Relaxed surfaces of Fe3Al2Si4 (Cmcm)

Miller indices refer to the conventional cell with roughly a = 3.7 Å, b = 12.4 Å, c = 10.1 Å. A slab's termination, or an adsorbate's site, needn't be the most stable one. Unless it was free, the lattice is the bulk crystal's, which may come from another functional.

A (113) slab (16 Al, 24 Fe and 32 Si atoms), relaxed in r2SCAN:
72
Lattice="6.3258 0 0 3.117 14.427 0 0 0 23.2544" pbc="T T F"
Al 5.057 4.843 7.186
Al 4.15 0.423 7.426
Fe 3.57 2.847 7.367
Si 2.179 6.319 7.425
Si 5.734 2.412 7.569
Fe 1.112 4.199 7.648
Si 5.144 13.279 7.63
Si 1.638 1.841 7.72
Si 3.526 9.141 8.096
Fe 5.032 10.924 8.077
Fe 0.164 0.088 8.22
Si 3.043 12.228 8.212
Al 7.459 10.562 8.408
Si 5.769 8.642 8.536
Fe 4.041 6.806 8.647
Si 3.15 4.592 8.718
Al 6.439 6.211 8.84
Fe 8.041 8.175 8.98
Fe 2.562 0.539 9.431
Al 4.149 2.469 9.607
Al 6.171 12.418 9.803
Fe 6.536 1.903 9.907
Si 1.045 4.042 9.855
Si 7.907 14.397 9.895
Si 4.165 10.883 10.098
Fe 4.06 8.565 10.414
Si 3.887 13.936 10.364
Si 2.515 6.69 10.455
Fe 8.56 12.067 10.489
Si 8.403 9.758 10.703
Si 4.788 6.21 10.897
Fe 3.022 4.388 11.042
Al 6.465 8.186 10.983
Si 2.148 2.23 11.094
Al 5.426 3.773 11.442
Fe 7.006 5.773 11.394
Al 6.186 14.419 11.813
Fe 4.607 12.418 11.86
Si 6.347 1.534 12.16
Fe 8.591 13.803 12.212
Al 5.147 10.006 12.272
Si 6.824 11.982 12.358
Si 3.21 8.434 12.551
Fe 3.052 6.125 12.766
Fe 7.552 9.627 12.84
Si 2.772 11.502 12.8
Si 1.4 4.255 12.89
Si 7.448 7.308 13.156
Fe 1.96 1.861 13.348
Si 3.706 3.795 13.359
Si 4.242 14.15 13.399
Al 5.442 5.774 13.451
Al 4.347 1.296 13.647
Fe 5.934 3.225 13.823
Fe 3.572 10.016 14.275
Al 5.174 11.98 14.414
Si 8.463 13.6 14.536
Fe 7.571 11.385 14.608
Si 5.844 9.55 14.719
Al 4.154 7.629 14.847
Fe 2.005 3.676 15.034
Si 2.244 5.964 15.042
Fe 6.581 7.268 15.177
Si 8.087 9.051 15.159
Si 0.532 1.924 15.534
Si 6.468 4.913 15.625
Fe 4.174 13.993 15.607
Si 2.761 1.352 15.685
Al 4.346 3.341 15.828
Si 3.108 11.873 15.829
Fe 4.925 0.918 15.887
Al 6.555 13.349 16.068

A (113) slab with F added as an adsorbate (16 Al, 1 F, 24 Fe and 32 Si atoms), relaxed in r2SCAN with the first 36 atoms held:
73
Lattice="6.3258 0 0 3.117 14.427 0 0 0 23.2544" pbc="T T F"
Al 5.057 4.843 5.936
Fe 3.57 2.847 6.117
Al 4.15 0.423 6.176
Si 2.179 6.319 6.175
Si 5.734 2.412 6.319
Fe 1.112 4.199 6.398
Si 5.144 13.279 6.38
Si 1.638 1.841 6.47
Si 3.526 9.141 6.846
Fe 5.032 10.924 6.827
Fe 0.164 0.088 6.97
Si 3.043 12.228 6.962
Al 7.459 10.562 7.158
Si 5.769 8.642 7.286
Fe 4.041 6.806 7.397
Si 3.15 4.592 7.468
Al 6.439 6.211 7.59
Fe 8.041 8.175 7.73
Fe 2.562 0.539 8.181
Al 4.149 2.469 8.357
Si 1.045 4.042 8.605
Al 6.171 12.418 8.553
Si 7.907 14.397 8.645
Fe 6.536 1.903 8.657
Si 4.165 10.883 8.848
Si 3.887 13.936 9.114
Si 2.515 6.69 9.205
Fe 4.06 8.565 9.164
Fe 8.56 12.067 9.239
Si 8.403 9.758 9.453
Si 4.788 6.21 9.647
Al 6.465 8.186 9.733
Si 2.148 2.23 9.844
Fe 3.022 4.388 9.792
Fe 7.006 5.773 10.144
Al 5.426 3.773 10.192
Fe 4.61 12.418 10.608
Al 6.172 14.413 10.567
Si 6.344 1.532 10.907
Al 5.152 10.007 11.027
Fe 8.568 13.794 10.971
Si 6.831 11.972 11.096
Si 3.214 8.433 11.297
Fe 3.051 6.119 11.527
Si 2.783 11.507 11.549
Si 1.387 4.243 11.634
Fe 7.56 9.62 11.588
Si 7.448 7.31 11.902
Fe 1.957 1.851 12.107
Si 3.702 3.791 12.101
Si 4.203 14.143 12.14
Al 5.442 5.771 12.2
Al 4.347 1.291 12.378
Fe 5.924 3.22 12.581
Fe 3.594 10.025 13.015
Al 5.233 12.036 13.172
Fe 7.6 11.379 13.339
Si 8.411 13.604 13.348
Si 5.861 9.58 13.479
Al 4.171 7.653 13.589
Fe 2.012 3.705 13.772
Si 2.241 5.986 13.795
Fe 6.589 7.28 13.925
Si 8.104 9.069 13.908
Si 0.576 1.992 14.338
Fe 4.17 14.028 14.323
Si 2.783 1.297 14.413
Si 6.473 4.922 14.369
Si 3.159 11.877 14.543
Fe 4.975 1.003 14.608
Al 4.325 3.355 14.585
Al 6.528 13.304 15.04
F 6.791 12.958 16.642

A (113) slab with F added as an adsorbate (16 Al, 1 F, 24 Fe and 32 Si atoms), relaxed in r2SCAN with the first 36 atoms held:
73
Lattice="6.3258 0 0 3.117 14.427 0 0 0 23.2544" pbc="T T F"
Al 5.057 4.843 5.936
Fe 3.57 2.847 6.117
Al 4.15 0.423 6.176
Si 2.179 6.319 6.175
Si 5.734 2.412 6.319
Fe 1.112 4.199 6.398
Si 5.144 13.279 6.38
Si 1.638 1.841 6.47
Si 3.526 9.141 6.846
Fe 5.032 10.924 6.827
Fe 0.164 0.088 6.97
Si 3.043 12.228 6.962
Al 7.459 10.562 7.158
Si 5.769 8.642 7.286
Fe 4.041 6.806 7.397
Si 3.15 4.592 7.468
Al 6.439 6.211 7.59
Fe 8.041 8.175 7.73
Fe 2.562 0.539 8.181
Al 4.149 2.469 8.357
Si 1.045 4.042 8.605
Al 6.171 12.418 8.553
Si 7.907 14.397 8.645
Fe 6.536 1.903 8.657
Si 4.165 10.883 8.848
Si 3.887 13.936 9.114
Si 2.515 6.69 9.205
Fe 4.06 8.565 9.164
Fe 8.56 12.067 9.239
Si 8.403 9.758 9.453
Si 4.788 6.21 9.647
Al 6.465 8.186 9.733
Si 2.148 2.23 9.844
Fe 3.022 4.388 9.792
Fe 7.006 5.773 10.144
Al 5.426 3.773 10.192
Fe 4.608 12.417 10.612
Al 6.181 14.414 10.554
Si 6.348 1.53 10.902
Al 5.147 10.004 11.024
Fe 8.589 13.806 10.959
Si 6.826 11.977 11.107
Si 3.208 8.432 11.3
Fe 3.051 6.124 11.524
Si 1.385 4.249 11.641
Fe 7.555 9.634 11.597
Si 2.77 11.51 11.556
Si 7.443 7.309 11.91
Fe 1.957 1.861 12.091
Si 3.703 3.794 12.116
Si 4.243 14.152 12.149
Al 5.443 5.762 12.207
Al 4.347 1.29 12.373
Fe 5.924 3.194 12.578
Fe 3.577 10.021 13.019
Al 5.195 11.988 13.157
Si 8.457 13.602 13.269
Fe 7.583 11.395 13.382
Si 5.845 9.55 13.477
Al 4.153 7.628 13.59
Fe 1.999 3.672 13.778
Si 2.225 5.96 13.796
Fe 6.576 7.259 13.931
Si 8.089 9.054 13.91
Si 2.757 1.345 14.348
Fe 4.196 13.996 14.349
Si 0.535 1.963 14.352
Si 6.458 4.887 14.391
Al 4.332 3.352 14.611
Si 3.14 11.874 14.562
Fe 4.944 0.949 14.652
Al 6.529 13.317 14.907
F 7.513 13.982 16.178

A (113) slab with F added as an adsorbate (16 Al, 1 F, 24 Fe and 32 Si atoms), relaxed in r2SCAN with the first 36 atoms held:
73
Lattice="6.3258 0 0 3.117 14.427 0 0 0 23.2544" pbc="T T F"
Al 5.057 4.843 5.936
Fe 3.57 2.847 6.117
Al 4.15 0.423 6.176
Si 2.179 6.319 6.175
Si 5.734 2.412 6.319
Fe 1.112 4.199 6.398
Si 5.144 13.279 6.38
Si 1.638 1.841 6.47
Si 3.526 9.141 6.846
Fe 5.032 10.924 6.827
Fe 0.164 0.088 6.97
Si 3.043 12.228 6.962
Al 7.459 10.562 7.158
Si 5.769 8.642 7.286
Fe 4.041 6.806 7.397
Si 3.15 4.592 7.468
Al 6.439 6.211 7.59
Fe 8.041 8.175 7.73
Fe 2.562 0.539 8.181
Al 4.149 2.469 8.357
Si 1.045 4.042 8.605
Al 6.171 12.418 8.553
Si 7.907 14.397 8.645
Fe 6.536 1.903 8.657
Si 4.165 10.883 8.848
Si 3.887 13.936 9.114
Si 2.515 6.69 9.205
Fe 4.06 8.565 9.164
Fe 8.56 12.067 9.239
Si 8.403 9.758 9.453
Si 4.788 6.21 9.647
Al 6.465 8.186 9.733
Si 2.148 2.23 9.844
Fe 3.022 4.388 9.792
Fe 7.006 5.773 10.144
Al 5.426 3.773 10.192
Fe 4.605 12.417 10.611
Al 6.188 14.42 10.564
Si 6.347 1.538 10.913
Al 5.151 10.005 11.025
Fe 8.589 13.805 10.963
Si 6.823 11.977 11.108
Si 3.225 8.432 11.314
Fe 3.063 6.117 11.505
Si 2.768 11.497 11.546
Si 1.403 4.241 11.62
Fe 7.554 9.617 11.597
Si 7.476 7.291 11.898
Fe 1.957 1.864 12.102
Si 3.714 3.832 12.137
Si 4.24 14.151 12.145
Al 5.425 5.82 12.178
Al 4.341 1.312 12.398
Fe 5.926 3.259 12.605
Fe 3.581 10.031 13.025
Al 5.181 11.995 13.168
Si 8.462 13.614 13.286
Fe 7.577 11.4 13.356
Si 5.858 9.575 13.473
Al 4.184 7.65 13.643
Fe 2.001 3.717 13.771
Si 2.314 6.005 13.872
Fe 6.605 7.288 13.892
Si 8.106 9.072 13.917
Si 0.534 1.934 14.269
Si 6.521 4.979 14.265
Si 2.753 1.359 14.45
Fe 4.173 14.007 14.352
Fe 4.926 0.928 14.636
Al 4.297 3.328 14.582
Si 3.114 11.887 14.575
Al 6.562 13.362 14.826
F 5.301 4.532 15.574

A (010) slab with F added as an adsorbate (16 Al, 1 F, 24 Fe and 32 Si atoms), relaxed in r2SCAN with the first 36 atoms held:
73
Lattice="7.2512 0 0 0 9.9774 0 0 0 25.1434" pbc="T T F"
Si 0 2.494 5.874
Si 3.626 2.494 5.874
Al 1.813 6.109 6.033
Al 5.438 6.109 6.033
Al 1.813 8.857 6.033
Al 5.438 8.857 6.033
Fe 0 7.483 7.032
Fe 3.626 7.483 7.032
Fe 1.813 1.268 7.088
Fe 5.438 1.268 7.088
Fe 1.813 3.721 7.088
Fe 5.438 3.721 7.088
Si 0 5.108 7.38
Si 3.626 5.108 7.38
Si 0 9.858 7.38
Si 3.626 9.858 7.38
Si 0 2.494 8.222
Si 3.626 2.494 8.222
Si 1.813 7.483 8.417
Si 5.438 7.483 8.417
Si 1.813 0.152 9.097
Si 5.438 0.152 9.097
Si 1.813 4.836 9.097
Si 5.438 4.836 9.097
Fe 0 6.24 9.481
Fe 3.626 6.24 9.481
Fe 0 8.727 9.481
Fe 3.626 8.727 9.481
Fe 1.813 2.494 9.567
Fe 5.438 2.494 9.567
Al 0 1.085 10.627
Al 3.626 1.085 10.627
Al 0 3.904 10.627
Al 3.626 3.904 10.627
Si 1.813 7.483 10.767
Si 5.438 7.483 10.767
Si 1.813 2.491 11.886
Si 5.438 2.496 11.873
Al 3.627 6.068 12.012
Al 7.25 6.068 12.012
Al 0.008 8.899 12.023
Al 3.618 8.899 12.023
Fe 1.813 7.481 13.075
Fe 5.438 7.472 13.069
Fe 3.629 1.239 13.172
Fe 7.248 1.239 13.172
Fe 0.005 3.733 13.159
Fe 3.621 3.733 13.159
Si 1.813 5.143 13.548
Si 5.438 5.13 13.545
Si 1.813 9.822 13.587
Si 5.438 9.808 13.553
Si 5.438 2.466 14.213
Si 1.813 2.489 14.25
Si 0.005 7.446 14.412
Si 3.621 7.446 14.412
Si 3.671 0.136 15.316
Si 7.205 0.136 15.316
Si 0.007 4.857 15.268
Si 3.619 4.857 15.268
Fe 5.438 6.231 15.547
Fe 5.438 8.658 15.534
Fe 3.655 2.493 15.599
Fe 7.222 2.493 15.599
Fe 1.813 6.251 15.558
Fe 1.813 8.711 15.578
Al 1.813 1.137 16.609
Al 1.813 3.836 16.622
Al 5.438 3.886 16.616
Si 3.636 7.618 16.742
Si 7.24 7.618 16.742
Al 5.438 1.099 16.88
F 5.438 0.858 18.527

A (010) slab with F added as an adsorbate (16 Al, 1 F, 24 Fe and 32 Si atoms), relaxed in r2SCAN with the first 36 atoms held:
73
Lattice="7.2512 0 0 0 9.9774 0 0 0 25.1434" pbc="T T F"
Si 0 2.494 5.874
Si 3.626 2.494 5.874
Al 1.813 6.109 6.033
Al 5.438 6.109 6.033
Al 1.813 8.857 6.033
Al 5.438 8.857 6.033
Fe 0 7.483 7.032
Fe 3.626 7.483 7.032
Fe 1.813 1.268 7.088
Fe 5.438 1.268 7.088
Fe 1.813 3.721 7.088
Fe 5.438 3.721 7.088
Si 0 5.108 7.38
Si 3.626 5.108 7.38
Si 0 9.858 7.38
Si 3.626 9.858 7.38
Si 0 2.494 8.222
Si 3.626 2.494 8.222
Si 1.813 7.483 8.417
Si 5.438 7.483 8.417
Si 1.813 0.152 9.097
Si 5.438 0.152 9.097
Si 1.813 4.836 9.097
Si 5.438 4.836 9.097
Fe 0 6.24 9.481
Fe 3.626 6.24 9.481
Fe 0 8.727 9.481
Fe 3.626 8.727 9.481
Fe 1.813 2.494 9.567
Fe 5.438 2.494 9.567
Al 0 1.085 10.627
Al 3.626 1.085 10.627
Al 0 3.904 10.627
Al 3.626 3.904 10.627
Si 1.813 7.483 10.767
Si 5.438 7.483 10.767
Si 1.813 2.494 11.887
Si 5.438 2.494 11.852
Al 0 6.067 12.024
Al 3.626 6.067 12.024
Al 0 8.899 12.024
Al 3.626 8.899 12.024
Fe 1.813 7.483 13.087
Fe 5.438 7.483 13.087
Fe 0.007 1.24 13.156
Fe 3.619 1.24 13.156
Fe 0.007 3.749 13.156
Fe 3.619 3.749 13.156
Si 5.438 5.146 13.568
Si 1.813 5.152 13.569
Si 1.813 9.814 13.569
Si 5.438 9.82 13.568
Si 5.438 2.494 14.162
Si 1.813 2.494 14.262
Si 0.001 7.483 14.431
Si 3.625 7.483 14.431
Si 0.018 0.144 15.301
Si 3.607 0.144 15.301
Si 0.018 4.844 15.301
Si 3.607 4.844 15.301
Fe 3.673 2.494 15.538
Fe 7.204 2.494 15.538
Fe 1.813 6.256 15.59
Fe 5.438 6.252 15.576
Fe 1.813 8.711 15.59
Fe 5.438 8.714 15.576
Al 5.438 1.131 16.618
Al 5.438 3.857 16.618
Al 1.812 1.193 16.709
Al 1.812 3.796 16.709
Si 3.631 7.483 16.769
Si 7.245 7.483 16.769
F 1.811 2.494 18.088

A (010) slab (16 Al, 24 Fe and 32 Si atoms), relaxed in r2SCAN with the first 36 atoms held:
72
Lattice="7.2512 0 0 0 9.9774 0 0 0 25.1434" pbc="T T F"
Si 0 2.494 5.874
Si 3.626 2.494 5.874
Al 1.813 6.109 6.033
Al 5.438 6.109 6.033
Al 1.813 8.857 6.033
Al 5.438 8.857 6.033
Fe 0 7.483 7.032
Fe 3.626 7.483 7.032
Fe 1.813 1.268 7.088
Fe 5.438 1.268 7.088
Fe 1.813 3.721 7.088
Fe 5.438 3.721 7.088
Si 0 5.108 7.38
Si 3.626 5.108 7.38
Si 0 9.858 7.38
Si 3.626 9.858 7.38
Si 0 2.494 8.222
Si 3.626 2.494 8.222
Si 1.813 7.483 8.417
Si 5.438 7.483 8.417
Si 1.813 0.152 9.097
Si 5.438 0.152 9.097
Si 1.813 4.836 9.097
Si 5.438 4.836 9.097
Fe 0 6.24 9.481
Fe 3.626 6.24 9.481
Fe 0 8.727 9.481
Fe 3.626 8.727 9.481
Fe 1.813 2.494 9.567
Fe 5.438 2.494 9.567
Al 0 1.085 10.627
Al 3.626 1.085 10.627
Al 0 3.904 10.627
Al 3.626 3.904 10.627
Si 1.813 7.483 10.767
Si 5.438 7.483 10.767
Si 1.813 2.494 11.879
Si 5.438 2.493 11.878
Al 0 6.071 12.016
Al 3.625 6.071 12.016
Al 0 8.895 12.017
Al 3.626 8.895 12.017
Fe 1.813 7.486 13.077
Fe 5.438 7.486 13.077
Fe 0 1.252 13.163
Fe 3.626 1.252 13.163
Fe -0.001 3.741 13.163
Fe 3.626 3.741 13.163
Si 1.813 5.144 13.55
Si 1.813 9.826 13.549
Si 5.438 9.825 13.55
Si 5.438 5.145 13.55
Si 1.813 2.499 14.234
Si 5.438 2.497 14.231
Si 0 7.479 14.427
Si 3.625 7.479 14.427
Si 0 0.121 15.269
Si 3.625 0.121 15.269
Si 0 4.871 15.268
Si 3.626 4.871 15.268
Fe 3.628 2.496 15.612
Fe 7.249 2.496 15.612
Fe 1.813 6.256 15.557
Fe 5.438 6.256 15.559
Fe 1.813 8.715 15.558
Fe 5.438 8.715 15.559
Al 1.813 1.133 16.609
Al 5.438 1.128 16.61
Al 1.813 3.874 16.615
Al 5.438 3.877 16.617
Si 0.001 7.513 16.769
Si 3.625 7.513 16.769
